Relaxed crystal structures

Li3Y2AlN4 (P-3m1), relaxed in r2SCAN:
{"group": "P-3m1", "cell": {"a": 6.854, "c": 5.549}, "sites": [["Y", "1a", 0, 0, 0], ["Y", "3e", 0.5, 0, 0], ["Al", "2d", "1/3", "2/3", 0.39], ["Li", "6i", 0.1614, 0.8386, 0.619], ["N", "2d", "1/3", "2/3", 0.7291], ["N", "6i", 0.1771, 0.8229, 0.2483]]}

Li3Y2GaN4 (P-3m1), relaxed in r2SCAN:
{"group": "P-3m1", "cell": {"a": 6.889, "c": 5.557}, "sites": [["Y", "1a", 0, 0, 0], ["Y", "3e", 0.5, 0, 0], ["Ga", "2d", "1/3", "2/3", 0.39], ["Li", "6i", 0.1613, 0.8387, 0.6185], ["N", "2d", "1/3", "2/3", 0.7386], ["N", "6i", 0.1727, 0.8273, 0.2445]]}

LiY6Al3S14 (P3), relaxed in r2SCAN:
{"group": "P3", "cell": {"a": 9.646, "c": 6.121}, "sites": [["Y", "3d", 0.1509, 0.3794, 0.24], ["Y", "3d", 0.847, 0.6226, 0.7365], ["Al", "1a", 0, 0, 0.0683], ["Li", "1a", 0, 0, 0.5561], ["Al", "1b", "1/3", "2/3", 0.6656], ["Al", "1c", "2/3", "1/3", 0.1586], ["S", "1b", "1/3", "2/3", 0.029], ["S", "1c", "2/3", "1/3", 0.5231], ["S", "3d", 0.2378, 0.1373, 0.3129], ["S", "3d", 0.7668, 0.8681, 0.8417], ["S", "3d", 0.5217, 0.0923, 0.0031], ["S", "3d", 0.4815, 0.9077, 0.511]]}

Rb2Y2Al2OS6 (P-31m), relaxed in r2SCAN:
{"group": "P-31m", "cell": {"a": 6.679, "c": 8.041}, "sites": [["Rb", "2d", "1/3", "2/3", 0.5], ["Y", "2c", "1/3", "2/3", 0], ["Al", "2e", 0, 0, 0.2849], ["S", "6k", 0.3259, 0, 0.1957], ["O", "1b", 0, 0, 0.5]]}

YAlSe2Cl2 (P2/c), relaxed in r2SCAN:
{"group": "P2/c", "cell": {"a": 6.334, "b": 9.077, "c": 6.254, "beta": 92.16}, "sites": [["Y", "2e", 0, 0.1302, 0.25], ["Al", "2e", 0, 0.5215, 0.25], ["Se", "4g", 0.2128, 0.364, 0.0314], ["Cl", "4g", 0.2448, 0.9198, 0.0875]]}

YAlTe2Cl2 (P2/c), relaxed in r2SCAN:
{"group": "P2/c", "cell": {"a": 6.515, "b": 9.465, "c": 6.557, "beta": 91.89}, "sites": [["Y", "2e", 0, 0.1183, 0.25], ["Al", "2e", 0, 0.5192, 0.25], ["Te", "4g", 0.2369, 0.356, 0.0297], ["Cl", "4g", 0.2381, 0.9248, 0.0753]]}

Y2AlTe2Cl5 (C2/m), relaxed in r2SCAN:
{"group": "C2/m", "cell": {"a": 6.641, "b": 31.039, "c": 6.462, "beta": 91.91}, "sites": [["Y", "4g", 0, 0.0642, 0], ["Y", "4g", 0, 0.3661, 0], ["Al", "4g", 0, 0.2441, 0], ["Te", "8j", 0.2794, 0.2064, 0.2374], ["Cl", "8j", 0.3302, 0.0739, 0.2312], ["Cl", "8j", 0.8232, 0.1218, 0.2414], ["Cl", "4i", 0.8646, 0, 0.2258]]}

Y2AlTe2I5 (C2/m), relaxed in r2SCAN0:
{"group": "C2/m", "cell": {"a": 7.088, "b": 32.365, "c": 7.353, "beta": 90.3}, "sites": [["Y", "4g", 0, 0.0678, 0], ["Y", "4g", 0, 0.3571, 0], ["Al", "4g", 0, 0.2426, 0], ["Te", "8j", 0.277, 0.2112, 0.2045], ["I", "8j", 0.3379, 0.0746, 0.2411], ["I", "8j", 0.8311, 0.1333, 0.2532], ["I", "4i", 0.8399, 0, 0.2359]]}

Y2AlTeSeBr5 (C2), relaxed in r2SCAN:
{"group": "C2", "cell": {"a": 6.676, "b": 31.23, "c": 6.745, "beta": 90.88}, "sites": [["Y", "2a", 0, 0.0662, 0], ["Y", "2a", 0, 0.9342, 0], ["Y", "2a", 0, 0.6408, 0], ["Y", "2a", 0, 0.3598, 0], ["Al", "2a", 0, 0.7606, 0], ["Al", "2a", 0, 0.2468, 0], ["Te", "4c", 0.279, 0.2123, 0.2349], ["Se", "4c", 0.7775, 0.2924, 0.1894], ["Br", "4c", 0.337, 0.0756, 0.2399], ["Br", "4c", 0.337, 0.925, 0.2401], ["Br", "4c", 0.831, 0.1295, 0.2486], ["Br", "4c", 0.8307, 0.8718, 0.2515], ["Br", "4c", 0.8456, 0.0004, 0.233]]}

Y2AlTeSeBr3Cl2 (C2), relaxed in r2SCAN:
{"group": "C2", "cell": {"a": 6.588, "b": 31.183, "c": 6.665, "beta": 88.59}, "sites": [["Y", "2a", 0, 0.0665, 0], ["Y", "2a", 0, 0.9339, 0], ["Y", "2a", 0, 0.6401, 0], ["Y", "2a", 0, 0.3607, 0], ["Al", "2a", 0, 0.7605, 0], ["Al", "2a", 0, 0.2472, 0], ["Te", "4c", 0.2687, 0.212, 0.2383], ["Se", "4c", 0.7689, 0.2931, 0.1925], ["Cl", "4c", 0.3211, 0.0781, 0.2167], ["Cl", "4c", 0.321, 0.9226, 0.2171], ["Br", "4c", 0.8184, 0.1285, 0.2595], ["Br", "4c", 0.8178, 0.8728, 0.2625], ["Br", "4c", 0.8386, 0.0004, 0.2378]]}

Y2AlTeSeBr3Cl2 (P-1), relaxed in r2SCAN:
{"group": "P-1", "cell": {"a": 6.598, "b": 15.888, "c": 6.667, "alpha": 88.39, "beta": 90.77, "gamma": 78.45}, "sites": [["Y", "2i", 0.9372, 0.1326, 0.0016], ["Y", "2i", 0.367, 0.2788, 1.0048], ["Al", "2i", 0.2524, 0.5129, 0.001], ["Te", "2i", 0.0648, 0.4176, 0.2384], ["Se", "2i", 0.5113, 0.4192, 0.8091], ["Br", "2i", 0.2646, 0.147, 0.2538], ["Br", "2i", 0.5903, 0.1558, 0.7511], ["Br", "2i", 0.8415, -0.0036, 0.2335], ["Cl", "2i", 0.7055, 0.2479, 0.2302], ["Cl", "2i", 0.0518, 0.2567, 0.7789]]}

Y2AlTeSeBr3Cl2 (Pcc2), relaxed in r2SCAN:
{"group": "Pcc2", "cell": {"a": 6.558, "b": 6.617, "c": 31.507}, "sites": [["Y", "2a", 0, 0, 0.0655], ["Y", "2a", 0, 0, 0.9342], ["Y", "2c", 0.5, 0, 0.1384], ["Y", "2c", 0.5, 0, 0.8615], ["Al", "2c", 0.5, 0, 0.252], ["Al", "2a", 0, 0, 0.2541], ["Te", "4e", 0.2523, 0.2327, 0.2089], ["Se", "4e", 0.2578, 0.815, 0.2943], ["Br", "4e", 0.3332, 0.2527, 0.0753], ["Br", "4e", 0.3326, 0.2535, 0.9242], ["Br", "4e", 0.8363, 0.2351, 0], ["Cl", "4e", 0.8209, 0.228, 0.1247], ["Cl", "4e", 0.8205, 0.2302, 0.8759]]}

Y2AlTeSeBr3Cl2 (C2/c), relaxed in r2SCAN:
{"group": "C2/c", "cell": {"a": 6.584, "b": 31.194, "c": 13.309, "beta": 90.65}, "sites": [["Y", "4e", 0, 0.0619, 0.25], ["Y", "4e", 0, 0.9295, 0.25], ["Y", "4e", 0, 0.6348, 0.25], ["Y", "4e", 0, 0.3561, 0.25], ["Al", "4e", 0, 0.7552, 0.25], ["Al", "4e", 0, 0.2423, 0.25], ["Te", "8f", 0.2767, 0.2066, 0.3688], ["Se", "8f", 0.7755, 0.2882, 0.3461], ["Br", "8f", 0.3349, 0.0712, 0.376], ["Br", "8f", 0.3348, 0.9198, 0.3759], ["Br", "8f", 0.8388, -0.0042, 0.3669], ["Cl", "8f", 0.8255, 0.1222, 0.3621], ["Cl", "8f", 0.8241, 0.8701, 0.3639]]}

Y2AlTeSeBr3Cl2 (C2), relaxed in r2SCAN:
{"group": "C2", "cell": {"a": 6.392, "b": 30.578, "c": 6.985, "beta": 95.36}, "sites": [["Y", "2a", 0, 0, 0], ["Y", "2a", 0, 0.2717, 0], ["Y", "2b", 0, 0.0686, 0.5], ["Y", "2b", 0, 0.204, 0.5], ["Al", "2a", 0, 0.3872, 0], ["Al", "2a", 0, 0.8774, 0], ["Te", "4c", 0.2436, 0.4269, 0.7734], ["Se", "4c", 0.2478, 0.8404, 0.8175], ["Br", "4c", 0.2462, 0.7077, 0.8042], ["Br", "4c", 0.2468, 0.5642, 0.8048], ["Br", "4c", 0.2483, 0.1361, 0.6697], ["Cl", "4c", 0.2202, 0.2653, 0.6986], ["Cl", "4c", 0.2227, 0.0076, 0.7012]]}
